Relaxed structures: amorphous SiO2/HfO2 with an oxide layer of 75% Nd and 25% Nb

Each slab has the added oxide between SiO2 below and HfO2 above. Learned potentials melted, quenched and relaxed it. DFT then relaxed only its middle, for up to 12 steps.

A slab (Hf24Nb2Nd6O110Si24), relaxed in r2SCAN:
166
Lattice="10.5 0 0 0 10.5 0 0 0 30" pbc="T T F"
O 0.84 8.941 5.438
O 9.098 7.178 5.68
O 3.725 9.862 5.701
O 5.346 7.885 5.757
O 8.989 4.465 5.942
O 6.382 10.398 5.892
O 1.665 0.791 6.005
O 8.192 1.866 6.098
O 4.191 5.452 6.133
Si 2.143 9.735 6.142
O 2.261 3.598 6.169
O 6.791 5.821 6.158
Si 9.937 8.491 6.217
Si 5.168 9.394 6.325
O 8.937 9.77 6.306
Si 8.383 5.905 6.427
Si 7.77 0.373 6.606
Si 5.375 6.476 6.556
Si 1.586 2.216 6.767
Si 9.028 3.075 6.794
O 0.037 2.566 6.973
Si 2.922 4.879 6.961
O 1.899 6.135 7.2
O 2.336 8.826 7.503
O 10.449 7.977 7.671
Si 1.474 7.513 7.98
O 5.347 9.317 7.953
O 8.534 5.994 8.052
O 7.542 0.557 8.201
O 2.355 1.893 8.153
O 5.153 6.781 8.153
O 8.458 3.424 8.292
O 3.437 4.273 8.392
Si 5.214 8.133 9.068
Si 2.932 2.97 9.207
Si 8.52 4.809 9.162
O 6.849 8.508 9.516
O 1.622 7.262 9.583
Si 7.376 10.078 9.576
O 10.006 4.863 9.804
O 4.066 2.372 10.166
O 1.689 3.415 10.183
O 7.29 4.698 10.167
O 8.878 10.26 10.227
O 4.36 8.345 10.398
O 9.763 2.345 10.481
O 6.386 0.181 10.747
Si 0.178 3.657 10.65
Si 9.382 0.95 11.216
O 5.69 6.32 11.241
Si 1.72 7.422 11.2
Si 7.075 5.528 11.53
O 1.889 8.984 11.555
O 8.488 6.307 11.743
O 3.075 6.633 11.736
Si 4.552 7.393 11.729
Si 3.916 2.161 11.777
O 0.274 0.527 11.883
O 2.943 0.861 12.015
O 0.483 6.825 12.051
O 0.022 4.261 12.173
Si 6.61 0.725 12.275
O 8.165 1.272 12.263
Si 1.681 10.38 12.332
O 5.404 1.848 12.411
Si 9.838 5.776 12.515
O 3.461 3.445 12.589
O 6.836 4.61 12.821
O 4.901 7.682 13.246
Nd 4.283 5.166 13.728
O 6.354 10.433 13.653
O 1.54 10.137 13.906
O 9.427 5.486 14.039
Nb 7.403 4.613 14.748
Nd 0.443 3.643 14.837
O 2.45 5.15 14.893
Nd 4.741 1.51 14.978
O 2.369 1.939 14.986
O 5.733 3.711 14.984
Si 1.315 0.711 15.127
O 10.333 1.372 15.148
O 6.871 6.256 15.298
Nd 6.255 8.608 15.252
O 3.917 9.868 15.504
O 8.546 3.443 15.59
O 8.308 9.085 16.097
O 1.49 10.367 16.491
Nd 8.399 0.87 16.588
O 1.961 7.601 16.611
O 6.046 0.791 16.677
Hf 2.468 5.621 16.841
O 0.873 4.349 16.88
O 4.74 7.838 16.945
Nb 3.028 9.167 16.944
O 4.189 5.079 17.56
Nd 10.108 8.01 17.693
O 9.382 5.804 18.395
O 4.091 9.778 18.443
O 9.357 10.123 18.352
O 9.565 2.414 18.526
O 4.335 2.483 18.59
O 6.867 2.554 18.618
O 1.58 5.936 18.684
O 6.582 6.048 18.686
O 1.544 9.478 18.706
O 6.722 9.529 18.716
O 1.568 2.463 18.822
Hf 5.627 7.827 18.789
Hf 5.559 0.859 18.873
Hf 5.494 4.192 18.88
Hf 0.224 4.252 18.888
Hf 0.339 0.82 19.131
O 4.027 7.62 19.915
O 9.211 7.892 19.863
Hf 8.178 6.048 20.066
Hf 3.006 2.521 20.2
Hf 8.2 2.555 20.195
Hf 2.854 9.476 20.24
Hf 8.176 9.58 20.193
O 4.059 4.411 20.266
Hf 2.715 6.059 20.31
O 4.107 0.742 20.401
O 9.308 4.276 20.393
O 6.816 0.837 20.581
O 9.399 0.805 20.571
O 6.787 4.258 20.599
O 1.61 0.705 20.711
O 1.516 4.29 20.662
O 6.806 7.8 20.651
O 1.676 7.785 20.784
O 2.729 2.528 22.338
O 7.978 2.539 22.329
O 2.731 6.034 22.336
O 7.981 6.025 22.329
O 2.727 9.53 22.337
O 7.975 9.527 22.328
O 0.203 2.532 22.523
O 5.451 2.532 22.524
O 0.206 6.033 22.528
O 5.454 6.031 22.522
O 0.201 9.532 22.523
O 5.45 9.532 22.525
Hf 1.321 0.782 22.819
Hf 6.567 0.782 22.812
Hf 1.323 4.282 22.82
Hf 6.574 4.281 22.815
Hf 1.322 7.783 22.821
Hf 6.57 7.782 22.811
Hf 3.989 2.53 23.919
Hf 9.236 2.531 23.913
Hf 3.991 6.03 23.918
Hf 9.235 6.029 23.915
Hf 3.985 9.53 23.92
Hf 9.234 9.53 23.912
O 2.694 0.78 24.291
O 5.137 0.781 24.344
O 7.944 0.783 24.277
O 10.384 0.781 24.341
O 2.7 4.283 24.29
O 5.141 4.28 24.342
O 7.947 4.283 24.29
O 10.388 4.279 24.343
O 2.697 7.783 24.293
O 5.139 7.78 24.341
O 7.945 7.779 24.281
O 10.386 7.783 24.345

A slab (Hf24Nb2Nd6O110Si24), relaxed in r2SCAN:
166
Lattice="10.5 0 0 0 10.5 0 0 0 30" pbc="T T F"
O 9.739 0.756 5.398
O 1.187 9.284 5.528
O 9.006 8.667 5.726
O 8.738 3.546 5.825
O 8.251 6.157 5.809
Si 10.173 9.781 5.984
O 3.973 8.956 6.127
O 6.047 0.08 6.243
O 2.245 6.961 6.185
Si 9.345 2.083 6.309
O 5.645 2.652 6.334
O 3.972 4.904 6.334
O 6.487 8.022 6.396
Si 2.411 8.58 6.399
Si 8.047 7.609 6.523
Si 8.325 4.835 6.746
Si 5.438 9.182 6.802
O 3.032 2.526 6.852
Si 6.451 1.424 7.046
O 0.265 2.458 6.975
Si 4.377 3.445 6.966
Si 2.793 5.747 7.113
O 8.058 1.578 7.169
Si 1.647 2.975 7.607
O 1.712 4.614 7.585
O 6.914 4.845 7.593
O 10.213 9.863 7.605
O 9.506 5.06 7.859
O 2.159 9.079 7.935
O 8.411 7.379 8.132
O 3.34 6.514 8.425
O 5.422 9.258 8.445
O 4.755 3.789 8.526
O 0.404 7.352 8.528
Si 0.667 8.96 8.549
O 5.941 1.275 8.579
Si 9.608 6.411 8.757
O 1.731 2.239 9.036
Si 6.05 4.673 8.974
Si 5.843 10.436 9.492
O 7.1 3.76 9.814
O 5.417 5.901 9.815
Si 3.81 6.272 9.961
O 0.23 9.36 10.015
O 7.176 10.044 10.236
O 9.546 6.296 10.37
O 4.662 0.308 10.569
O 2.731 5.277 10.622
Si 1.728 2.26 10.671
O 3.792 7.601 10.926
Nd 8.238 8.384 11.162
O 1.103 0.896 11.26
O 3.22 2.402 11.328
O 0.69 3.421 11.328
Si 7.212 3.426 11.397
Si 0.572 9.885 11.519
Si 4.585 1.508 11.642
O 5.918 2.427 11.754
O 8.661 2.709 11.777
Nd 0.909 5.759 11.754
O 1.815 8.941 11.992
O 6.974 4.799 12.143
Si 3.146 8.11 12.324
O 9.771 9.542 12.342
Si 10.032 3.053 12.595
O 7.022 7.972 12.899
O 4.288 0.919 13.127
O 2.585 6.843 13.245
O 4.132 8.933 13.217
O 9.838 4.605 13.27
O 0.374 2.2 13.616
Nd 5.819 4.593 14.001
O 3.392 4.555 14.122
Si 4.414 10.164 14.249
O 7.782 3.441 14.439
Nd 2.599 2.298 14.463
Si 3.333 6.122 14.634
Si 8.835 4.668 14.714
O 4.922 6.66 14.652
Hf 6.744 7.878 14.734
O 7.904 6.003 14.771
O 5.779 9.682 14.914
O 5.304 2.446 14.991
O 3.266 0.107 15.283
O 8.2 8.93 15.709
O 8.62 1.611 15.811
O 9.777 4.248 15.947
Nb 6.801 2.513 16.044
O 2.586 6.309 15.992
O 1.698 2.189 16.425
O 6.546 4.169 16.667
Nb 8.477 10.41 16.769
O 10.303 0.156 17.023
Hf 10.341 2.553 16.988
O 6.627 0.854 17.154
Nd 2.693 0.05 17.74
Nd 2.883 5.483 18.157
O 8.976 1.756 18.402
O 0.514 3.871 18.414
O 4.866 6.66 18.392
O 8.07 6.746 18.542
O 4.57 9.259 18.502
O 4.773 4.068 18.647
O 0.863 6.548 18.58
O 8.141 9.694 18.608
O 8.102 4.194 18.774
O 1.067 9.257 18.768
Hf 5.959 0.102 18.985
O 4.268 1.285 19.002
O 1.292 1.382 19.015
Hf 6.366 5.423 18.96
Hf 9.709 5.549 19.017
Hf 10.138 0.165 19.281
O 6.521 1.648 20.147
Hf 4.519 7.924 20.109
Hf 8.191 2.771 20.191
Hf 0.952 2.899 20.241
Hf 4.706 2.864 20.171
O 2.894 6.705 20.152
Hf 1.203 7.87 20.199
Hf 8.052 8.014 20.186
O 2.804 3.685 20.55
O 6.361 6.823 20.46
O 9.742 6.849 20.525
O 6.326 9.366 20.58
O 9.857 1.594 20.716
O 6.364 4.121 20.676
O 9.859 4.186 20.674
O 2.877 9.182 20.717
O 9.758 9.318 20.703
O 1.071 2.894 22.331
O 4.595 2.895 22.333
O 8.083 2.893 22.336
O 1.085 8.145 22.329
O 4.605 8.147 22.326
O 8.095 8.144 22.331
O 1.086 0.173 22.522
O 4.591 0.174 22.52
O 8.089 0.174 22.528
O 1.088 5.42 22.529
O 4.593 5.422 22.529
O 8.089 5.423 22.535
Hf 2.838 4.314 22.813
Hf 6.341 4.309 22.822
Hf 9.835 4.308 22.819
Hf 2.839 9.563 22.806
Hf 6.341 9.559 22.81
Hf 9.837 9.559 22.812
Hf 1.082 1.646 23.913
Hf 4.587 1.645 23.914
Hf 8.085 1.646 23.921
Hf 1.091 6.898 23.915
Hf 4.596 6.9 23.914
Hf 8.094 6.899 23.921
O 2.836 0.505 24.331
O 6.333 0.499 24.337
O 9.838 0.5 24.339
O 2.83 2.944 24.28
O 6.335 2.942 24.299
O 9.829 2.943 24.297
O 2.842 5.758 24.337
O 6.34 5.754 24.346
O 9.844 5.752 24.343
O 2.846 8.198 24.278
O 6.346 8.196 24.289
O 9.842 8.195 24.291

A slab (Hf24Nb2Nd6O110Si24), relaxed in r2SCAN:
166
Lattice="10.5 0 0 0 10.5 0 0 0 29" pbc="T T F"
O 8.508 2.124 5.107
O 8 7.351 5.118
O 0.157 7.94 5.075
O 2.84 7.321 5.157
O 0.565 1.267 5.262
O 5.884 2.443 5.347
O 5.411 6.386 5.322
O 2.162 9.77 5.271
O 3.276 1.653 5.478
O 7.429 4.682 5.476
O 9.048 9.944 5.473
Si 9.534 1 5.74
Si 1.643 8.293 5.654
Si 9.2 8.319 5.724
Si 7.337 3.072 5.781
Si 6.974 6.236 5.794
Si 1.981 0.748 5.887
Si 3.934 6.487 6.017
O 3.195 5.057 6.242
Si 4.66 1.943 6.297
O 4.979 0.571 7.112
O 9.583 1.3 7.344
O 9.196 7.953 7.327
O 1.437 8.235 7.251
O 7.467 2.858 7.389
O 4.41 3.12 7.386
O 7.012 6.582 7.395
O 1.915 0.639 7.532
Si 3.121 4.091 7.53
O 4.149 7.168 7.458
O 1.792 3.168 7.662
O 7.395 0.229 7.959
Si 8.22 1.629 8.147
Si 5.835 0.018 8.365
Si 8.152 7.243 8.355
Si 1.863 1.843 8.624
O 9.001 5.877 8.755
Si 1.489 8.075 8.844
O 5.373 9.03 8.773
O 3.243 4.844 8.948
Si 4.414 7.721 8.929
O 1.07 6.543 9.068
O 5.694 1.107 9.541
O 2.984 8.272 9.475
O 3.195 1.805 9.552
O 7.655 8.108 9.601
O 0.676 1.765 9.705
O 8.35 2.213 9.663
Si 10.317 5.77 9.716
O 0.502 9.068 9.683
O 4.959 6.477 9.877
Si 4.156 5.053 10.244
Si 4.581 1.927 10.341
O 4.985 3.55 10.455
O 0.296 4.467 10.469
O 9.748 6.727 10.927
Si 8.288 2.888 11.144
Si 7.636 8.534 11.171
Si 0.122 9.35 11.236
Si 0.644 1.852 11.345
O 8.003 4.554 11.272
O 6.331 9.447 11.495
O 9.001 9.378 11.487
O 3.562 5.175 11.721
O 0.648 0.273 11.781
O 4.588 1.136 11.783
O 9.666 2.398 11.896
Si 8.706 5.921 11.886
O 7.135 2.316 12.107
O 1.774 2.651 12.115
O 7.628 7.177 12.099
O 0.957 8.307 12.195
Si 5.228 10.249 12.443
Nd 1.328 4.776 12.642
O 3.981 9.218 12.766
Nd 5.577 3.999 12.919
O 9.585 5.59 13.181
Nb 2.361 8.438 13.475
O 5.96 0.083 13.824
O 6.739 5.675 13.987
O 2.47 6.668 13.964
Nd 8.126 1.239 14.123
O 6.831 3.11 14.767
Nd 8.862 7.089 14.832
O 1.685 9.435 14.772
O 4.504 4.53 14.89
O 8.551 9.43 14.862
O 1.272 4.488 15.137
O 9.964 1.737 15.479
Nb 6.873 4.76 15.634
O 8.707 4.844 15.834
Hf 3.035 5.391 15.751
Nd 6.287 9.323 15.774
O 7.12 0.831 16.309
O 6.953 7.034 16.346
O 10.448 7.475 16.31
Hf 10.44 3.48 16.411
O 3.617 7.225 16.364
Nd 10.428 9.976 16.358
O 6.208 4.108 17.346
O 1.397 2.972 17.573
O 3.396 4.962 17.743
Hf 7.02 2.087 17.805
O 8.819 3.006 17.825
O 8.657 8.783 17.815
O 1.651 8.682 17.885
O 5.419 9.091 17.936
O 10.443 5.085 17.987
Hf 3.447 7.238 18.33
Hf 10.486 7.151 18.253
Hf 6.911 7.412 18.4
O 5.2 2.016 18.61
O 10.463 0.292 18.675
O 5.293 6.306 18.931
O 8.505 6.321 18.946
Hf 1.706 4.248 19.073
Hf 5.077 4.156 19.128
O 1.765 6.368 19.055
O 3.234 0.575 19.215
O 7.232 0.655 19.214
Hf 8.876 4.358 19.348
Hf 1.701 9.926 19.437
Hf 5.083 10.46 19.434
Hf 8.795 9.907 19.463
O 7.007 3.591 19.809
O 3.393 3.514 19.939
O 10.413 8.497 19.929
O 3.507 8.622 19.883
O 0.028 3.451 19.985
O 7.073 8.649 19.963
O 8.73 4.607 21.548
O 5.23 9.862 21.549
O 8.727 9.858 21.549
O 1.731 4.606 21.553
O 5.229 4.613 21.551
O 1.732 9.855 21.552
O 1.729 2.077 21.745
O 5.229 2.085 21.743
O 8.73 2.08 21.745
O 1.729 7.327 21.746
O 5.229 7.335 21.75
O 8.73 7.33 21.74
Hf 3.478 3.198 22.034
Hf 6.98 3.199 22.032
Hf 10.48 3.194 22.035
Hf 3.478 8.447 22.036
Hf 6.98 8.449 22.032
Hf 10.48 8.444 22.032
Hf 1.729 0.608 23.137
Hf 5.229 0.612 23.133
Hf 8.728 0.609 23.134
Hf 1.729 5.858 23.138
Hf 5.229 5.861 23.137
Hf 8.729 5.86 23.132
O 3.48 4.566 23.509
O 6.98 4.566 23.506
O 10.479 4.564 23.506
O 3.48 9.816 23.51
O 6.979 9.816 23.508
O 10.478 9.814 23.503
O 3.478 1.757 23.561
O 6.978 1.759 23.558
O 10.479 1.756 23.564
O 3.477 7.007 23.564
O 6.982 7.009 23.559
O 10.476 7.006 23.561

A slab (Hf24Nb2Nd6O110Si24), relaxed in r2SCAN:
166
Lattice="10.5 0 0 0 10.5 0 0 0 30" pbc="T T F"
O 2.934 7.616 5.468
O 2.021 5.082 5.621
O 2.283 10.496 5.836
O 10.009 3.853 5.987
O 4.697 5.555 6.026
O 1.854 2.555 6.241
O 7.084 4.106 6.242
Si 3.159 6.142 6.152
Si 2.674 8.983 6.349
Si 1.091 3.98 6.42
O 6.705 0.15 6.6
Si 2.622 1.268 6.819
O 4.266 1.364 6.807
Si 8.585 3.684 6.833
O 9.384 10.019 6.796
Si 6.032 5.204 6.916
O 4.204 9.258 6.927
Si 5.177 0.056 7.206
O 8.49 2.088 7.177
O 6.965 6.523 7.169
O 1.292 8.655 7.181
Si 8.154 0.487 7.327
O 9.471 7.399 7.399
Si 10.236 8.835 7.592
O 2.877 6.383 7.739
O 1.141 4.42 7.986
O 8.774 4.814 8.013
Si 8.352 6.4 8.032
O 2.164 1.002 8.379
O 5.543 4.683 8.389
Si 2.068 5.465 8.802
O 5.476 10.496 8.769
O 8.065 0.122 8.905
O 10.206 9.215 9.173
O 10.332 1.257 9.633
O 3.146 4.544 9.55
O 8.411 6.779 9.62
Si 4.728 4.346 9.745
Si 1.435 1.305 9.837
O 1.268 6.384 9.822
Si 9.379 10.454 9.808
O 4.992 2.818 10.115
Si 5.21 9.789 10.187
O 3.821 8.933 10.384
O 6.352 8.7 10.567
O 1.954 0.135 10.784
O 1.629 2.532 10.916
O 7.376 1.857 10.976
O 5.069 5.331 11.018
Si 8.752 6.147 11.078
Si 5.823 1.952 11.215
O 8.533 4.61 11.16
O 5.088 0.494 11.258
O 9.085 10.073 11.313
Si 1.306 6.787 11.377
Si 2.68 9.401 11.434
O 1.485 8.348 11.631
O 10.275 6.424 11.851
O 2.693 6.217 12.101
O 7.773 7.012 12.098
Si 6.561 8.1 12.063
Si 4.34 6.007 12.293
Si 1.517 2.492 12.56
O 5.135 7.443 12.561
O 5.663 2.693 12.67
Nd 8.214 3.05 12.702
Si 8.664 9.889 12.836
O 3.297 9.663 12.944
O 7.061 9.379 12.958
O 0.057 2.873 13.138
O 2.761 3.29 13.14
O 1.517 0.976 13.401
O 8.641 0.802 13.646
O 9.567 8.876 13.624
O 4.456 5.311 13.744
Si 2.785 0.188 14.134
Hf 4.482 3.282 14.202
O 8.008 4.835 14.258
Nd 9.392 6.769 14.387
O 3.812 1.306 14.713
Nb 10.303 1.51 14.923
Nd 3.142 7.487 14.95
O 1.03 7.213 15.226
O 7.478 7.777 15.199
O 6.313 2.902 15.306
O 2.392 9.731 15.357
O 9.057 2.7 15.453
Nd 7.5 10.027 15.674
O 9.912 10.467 15.838
Nb 7.54 4.146 15.943
O 1.264 1.978 15.979
O 3.855 3.626 16.137
O 6.141 5.377 16.58
O 8.813 5.877 16.595
Hf 3.037 1.974 16.836
O 5.694 8.853 16.78
Hf 7 7.187 17.038
Nd 0.815 8.741 17.066
O 3.096 7.655 17.181
O 8.527 8.686 17.443
O 4.497 0.748 17.565
O 8.221 3.662 17.72
O 7.666 0.867 17.825
Nd 4.339 4.906 18.199
O 0.586 6.522 18.287
Hf 4.182 8.963 18.296
O 2.728 3.134 18.384
Hf 9.438 5.311 18.481
O 2.331 10.043 18.456
O 10.238 0.479 18.619
O 0.089 3.558 18.568
O 5.355 7.109 18.601
Hf 5.904 1.356 18.758
Hf 9.066 2.3 19.027
O 7.866 6.515 18.966
O 5.765 3.361 19.086
Hf 8.716 9.765 19.056
O 5.825 9.772 19.478
O 0.273 8.697 19.743
Hf 1.535 3.445 20
Hf 1.208 0.095 20.123
O 2.751 5.189 20.137
Hf 1.271 6.896 20.154
Hf 6.503 7.275 20.242
O 8.024 0.932 20.253
O 3.405 8.23 20.323
O 2.576 1.634 20.414
O 8.287 3.836 20.374
O 0.029 5.3 20.509
O 0.039 1.882 20.605
O 7.978 8.84 20.638
O 5.372 1.557 20.716
O 5.538 5.645 21.203
Hf 6.419 3.49 21.309
Hf 6.423 10.43 21.435
O 7.895 6.726 21.729
O 5.863 8.342 21.925
O 2.336 10.15 21.923
O 1.971 3.506 22.049
O 10.347 10.125 22.047
O 2.19 6.766 22.063
Hf 3.547 1.514 22.185
Hf 9.153 1.371 22.337
O 4.596 3.332 22.338
Hf 9.186 5.194 22.303
O 10.233 6.984 22.301
O 7.255 2.097 22.396
Hf 3.49 5.127 22.363
Hf 3.779 8.55 22.372
O 9.842 3.29 22.542
O 4.774 10.474 22.61
Hf 8.849 8.493 22.708
O 7.846 10.287 22.706
O 7.277 4.706 23.082
Hf 6.404 6.57 23.162
O 4.408 6.717 23.423
Hf 1.154 10.223 23.636
Hf 0.978 3.338 23.742
O 2.367 1.555 23.848
Hf 1.093 6.877 23.762
O 10.362 1.373 24.03
O 2.447 8.602 24.002
O 2.359 4.981 24.071
O 10.383 5.164 24.083
O 7.679 7.697 24.113
O 10.42 8.634 24.187

A slab (Hf24Nb2Nd6O110Si24), relaxed in r2SCAN:
166
Lattice="10.5 0 0 0 10.5 0 0 0 30" pbc="T T F"
O 0.076 7.246 5.455
O 2.615 6.814 5.631
O 3.907 4.44 6.035
O 7.717 6.801 5.984
O 5.443 2.107 6.122
O 1.752 9.341 6.097
O 6.523 4.466 6.173
Si 1.427 7.761 6.207
O 3.986 0.092 6.281
O 5.176 6.732 6.273
Si 9.23 7.217 6.384
Si 3.738 6.014 6.463
O 6.92 10.473 6.467
Si 5.208 3.607 6.599
O 9.103 8.836 6.57
Si 6.545 5.991 6.74
Si 5.449 0.635 6.801
Si 2.524 10.424 7.029
Si 8.323 10.082 7.238
O 1.488 1.186 7.254
O 9.348 0.839 7.44
O 9.539 5.99 7.428
O 10.342 3.313 7.469
O 1.266 7.563 7.823
Si 0.108 1.765 7.949
O 3.376 6.123 8.048
O 5.057 3.62 8.215
Si 10.142 4.735 8.249
O 5.37 0.556 8.42
O 6.45 5.825 8.391
O 2.964 9.984 8.547
O 7.96 9.428 8.664
Si 2.001 6.512 8.819
O 1.083 5.178 8.859
Si 5.653 4.68 9.278
Si 4.172 0.146 9.426
O 9.147 4.511 9.506
O 0.246 1.64 9.565
O 3.791 1.615 10.037
O 4.372 5.245 10.066
O 1.9 7.452 10.14
Si 8.207 8.988 10.232
O 6.706 4.001 10.3
O 9.768 8.357 10.519
O 4.605 9.719 10.675
Si 8.214 4.364 10.804
O 7.134 7.893 10.895
Si 0.888 8.484 10.913
O 1.26 10.061 10.872
Si 0.751 1.122 11.03
O 7.993 10.354 11.052
O 1.896 2.118 11.611
Si 3.507 2.119 11.554
Si 4.147 5.129 11.643
O 8.061 5.737 11.674
O 8.835 3.329 11.821
O 4.119 3.555 12.001
O 2.755 5.747 12.119
Si 6.817 6.762 12.094
O 10.155 1.19 12.186
O 5.394 5.979 12.219
Si 4.695 10.039 12.29
O 1.129 7.885 12.435
O 4.176 1.054 12.545
Si 7.728 10.36 12.688
O 6.183 9.875 12.856
Si 9.176 2.232 12.967
O 3.747 9.046 13.115
O 7.789 1.4 13.233
Si 1.916 6.595 13.207
Nd 9.402 7.287 13.391
O 8.791 9.431 13.384
O 7.128 7.136 13.605
O 0.709 5.88 13.938
O 9.685 2.797 14.351
O 2.903 7.012 14.416
Nb 3.854 8.784 15.066
O 3.113 2.912 15.197
O 4.623 0.016 15.369
O 9.391 7.428 15.567
Nd 4.231 4.984 15.658
O 5.091 7.644 15.695
O 5.661 2.733 15.806
Nd 0.862 2.884 16.119
Nb 4.164 1.678 16.192
Nd 7.971 2.711 16.242
O 2.434 8.944 16.228
Nd 0.952 7.074 16.332
Nd 7.303 7.272 16.323
O 2.208 5.102 16.643
O 6.215 5.258 16.63
O 9.53 4.412 16.652
O 9.608 1.193 16.788
O 2.427 1.16 16.971
O 0.526 8.889 18.018
O 7.524 8.978 18.031
O 4.764 1.264 18.071
O 4.165 3.788 18.155
O 7.53 1.051 18.326
Hf 2.238 10.074 18.341
O 0.815 3.62 18.382
O 7.649 3.719 18.388
O 0.631 6.214 18.45
O 4.174 6.305 18.383
O 7.815 6.283 18.392
O 4.203 9.202 18.38
Hf 9.37 10.427 18.4
Hf 9.457 4.84 18.624
Hf 2.476 4.945 18.721
Hf 5.926 4.952 18.664
O 0.659 0.768 18.785
Hf 5.962 10.175 18.762
Hf 4.208 2.322 19.834
Hf 7.671 2.337 19.938
Hf 7.718 7.614 19.916
Hf 0.552 7.659 19.89
Hf 4.128 7.669 19.87
O 2.306 8.698 19.936
Hf 0.773 2.329 19.964
O 9.36 8.789 19.95
O 9.477 3.432 20.101
O 5.885 3.469 20.123
O 2.671 0.905 20.168
O 2.53 3.471 20.176
O 5.969 8.714 20.159
O 9.248 0.929 20.293
O 2.448 6.216 20.347
O 5.964 6.202 20.304
O 5.914 0.921 20.378
O 9.426 6.218 20.368
O 0.691 2.09 22.016
O 4.181 2.09 22.015
O 7.687 2.085 22.013
O 0.694 7.337 21.997
O 4.177 7.338 21.998
O 7.687 7.332 21.994
O 0.689 4.808 22.208
O 4.189 4.809 22.209
O 7.688 4.803 22.199
O 0.692 10.062 22.198
O 4.187 10.062 22.198
O 7.689 10.058 22.192
Hf 2.439 0.681 22.496
Hf 5.939 0.675 22.491
Hf 9.44 0.675 22.491
Hf 2.438 5.925 22.487
Hf 5.939 5.92 22.482
Hf 9.439 5.919 22.482
Hf 0.689 3.338 23.603
Hf 4.189 3.339 23.602
Hf 7.689 3.336 23.599
Hf 0.691 8.585 23.583
Hf 4.187 8.587 23.584
Hf 7.689 8.584 23.578
O 5.937 7.291 23.949
O 2.438 2.043 23.978
O 5.939 2.04 23.968
O 9.438 2.038 23.971
O 2.439 4.487 24.021
O 5.942 4.485 24.021
O 9.435 4.483 24.02
O 2.437 7.293 23.962
O 9.44 7.288 23.95
O 2.439 9.735 24.015
O 5.941 9.731 24.01
O 9.438 9.728 24.008
